Relaxed structures: NiHgF6

One point defect at a time was put into NiHgF6: Ni vacancy; Hg vacancy; Li interstitial. The perfect cell has 32 atoms. Its lattice was held, and the atoms relaxed.

NiHgF6 (R-3), relaxed in vdW-DF (SIESTA):
{"group": "R-3", "cell": {"a": 5.164, "c": 14.305}, "sites": [["F", "18f", 0.0233, 0.3982, 0.0925], ["Hg", "3a", 0, 0, 0], ["Ni", "3b", 0, 0, 0.5]]}

A neutral Ni vacancy in NiHgF6 (R-3), 32-atom cell, spin-polarized, relaxed in r2SCAN (VASP):
{"group": "R-3", "cell": {"a": 9.971, "c": 13.974}, "sites": [["F", "18f", 0.0099, 0.8426, 0.4141], ["F", "18f", 0.0133, 0.6959, 0.9079], ["F", "18f", 0.0138, 0.1947, 0.9067], ["F", "18f", 0.0278, 0.8486, 0.7601], ["Hg", "3a", 0, 0, 0], ["Hg", "9e", 0, 0.5, 0], ["Ni", "9d", 0, 0.5, 0.5]]}

A neutral Ni vacancy in NiHgF6 (R-3), 32-atom cell, spin-polarized, relaxed in PBEsol (VASP):
{"group": "R-3", "cell": {"a": 10.039, "c": 13.955}, "sites": [["F", "18f", 0.0133, 0.6526, 0.5737], ["F", "18f", 0.0134, 0.8457, 0.4143], ["F", "18f", 0.0163, 0.1944, 0.9082], ["F", "18f", 0.028, 0.8477, 0.7599], ["Hg", "3a", 0, 0, 0], ["Hg", "9e", 0, 0.5, 0], ["Ni", "9d", 0, 0.5, 0.5]]}

A neutral Hg vacancy in NiHgF6 (R-3), 32-atom cell, spin-polarized, relaxed in r2SCAN (VASP):
{"group": "R-3", "cell": {"a": 9.971, "c": 13.974}, "sites": [["F", "18f", 0.0135, 0.6532, 0.5737], ["F", "18f", 0.0181, 0.2023, 0.9074], ["F", "18f", 0.0186, 0.1543, 0.574], ["F", "18f", 0.0275, 0.8502, 0.7612], ["Hg", "9e", 0, 0.5, 0], ["Ni", "3b", 0, 0, 0.5], ["Ni", "9d", 0, 0.5, 0.5]]}

A neutral Hg vacancy in NiHgF6 (R-3), 32-atom cell, spin-polarized, relaxed in PBEsol (VASP):
{"group": "R-3", "cell": {"a": 10.039, "c": 13.955}, "sites": [["F", "18f", 0.0095, 0.6497, 0.5755], ["F", "18f", 0.0151, 0.1524, 0.5743], ["F", "18f", 0.0197, 0.2011, 0.9069], ["F", "18f", 0.0246, 0.8457, 0.7616], ["Hg", "9e", 0, 0.5, 0], ["Ni", "3b", 0, 0, 0.5], ["Ni", "9d", 0, 0.5, 0.5]]}

A neutral Hg vacancy in NiHgF6 (R-3), 32-atom cell, spin-polarized, relaxed in vdW-DF (SIESTA):
{"group": "R-3", "cell": {"a": 10.328, "c": 14.305}, "sites": [["F", "18f", 0.0094, 0.6928, 0.9039], ["F", "18f", 0.0213, 0.2012, 0.9086], ["F", "18f", 0.0223, 0.1554, 0.5742], ["F", "18f", 0.033, 0.8546, 0.7585], ["Hg", "9e", 0, 0.5, 0], ["Ni", "3b", 0, 0, 0.5], ["Ni", "9d", 0, 0.5, 0.5]]}

A neutral Li interstitial in NiHgF6 (R-3), 32-atom cell, spin-polarized, relaxed in r2SCAN (VASP):
{"group": "R3", "cell": {"a": 9.971, "c": 13.974}, "sites": [["F", "9b", 0.0081, 0.3172, 0.5923], ["F", "9b", 0.0129, 0.6337, 0.0736], ["F", "9b", 0.0169, 0.1526, 0.0717], ["F", "9b", 0.0534, 0.8669, 0.2556], ["F", "9b", 0.1354, 0.4616, 0.0709], ["F", "9b", 0.1533, 0.1395, 0.9236], ["F", "9b", 0.1686, 0.495, 0.4119], ["F", "9b", 0.1744, 0.15, 0.5961], ["Hg", "3a", 0, 0, 0.4734], ["Hg", "9b", 0.1656, 0.8138, 0.839], ["Li", "3a", 0, 0, 0.6837], ["Ni", "3a", 0, 0, 0.9967], ["Ni", "9b", 0.1518, 0.3407, 0.3331]]}

A neutral Li interstitial in NiHgF6 (R-3), 32-atom cell, spin-polarized, relaxed in PBEsol (VASP):
{"group": "R3", "cell": {"a": 10.039, "c": 13.955}, "sites": [["F", "9b", 0.004, 0.3165, 0.5911], ["F", "9b", 0.0098, 0.6343, 0.074], ["F", "9b", 0.0114, 0.1505, 0.0735], ["F", "9b", 0.0492, 0.8602, 0.2554], ["F", "9b", 0.1364, 0.4668, 0.0701], ["F", "9b", 0.1515, 0.1415, 0.9243], ["F", "9b", 0.1683, 0.4926, 0.4113], ["F", "9b", 0.1739, 0.1495, 0.5959], ["Hg", "3a", 0, 0, 0.4744], ["Hg", "9b", 0.1645, 0.8165, 0.8386], ["Li", "3a", 0, 0, 0.6843], ["Ni", "3a", 0, 0, 0.9982], ["Ni", "9b", 0.1542, 0.3403, 0.3326]]}

A neutral Li interstitial in NiHgF6 (R-3), 32-atom cell, spin-polarized, relaxed in vdW-DF (SIESTA):
{"group": "R3", "cell": {"a": 10.328, "c": 14.305}, "sites": [["F", "9b", 0.0068, 0.3127, 0.5916], ["F", "9b", 0.0176, 0.6371, 0.0735], ["F", "9b", 0.02, 0.1538, 0.0723], ["F", "9b", 0.0535, 0.8674, 0.2542], ["F", "9b", 0.1344, 0.4611, 0.0695], ["F", "9b", 0.1552, 0.1371, 0.9242], ["F", "9b", 0.1718, 0.4937, 0.4134], ["F", "9b", 0.1752, 0.154, 0.5972], ["Hg", "3a", 0, 0, 0.4718], ["Hg", "9b", 0.1655, 0.8159, 0.8391], ["Li", "3a", 0, 0, 0.6851], ["Ni", "3a", 0, 0, 0.9974], ["Ni", "9b", 0.1535, 0.3403, 0.3327]]}
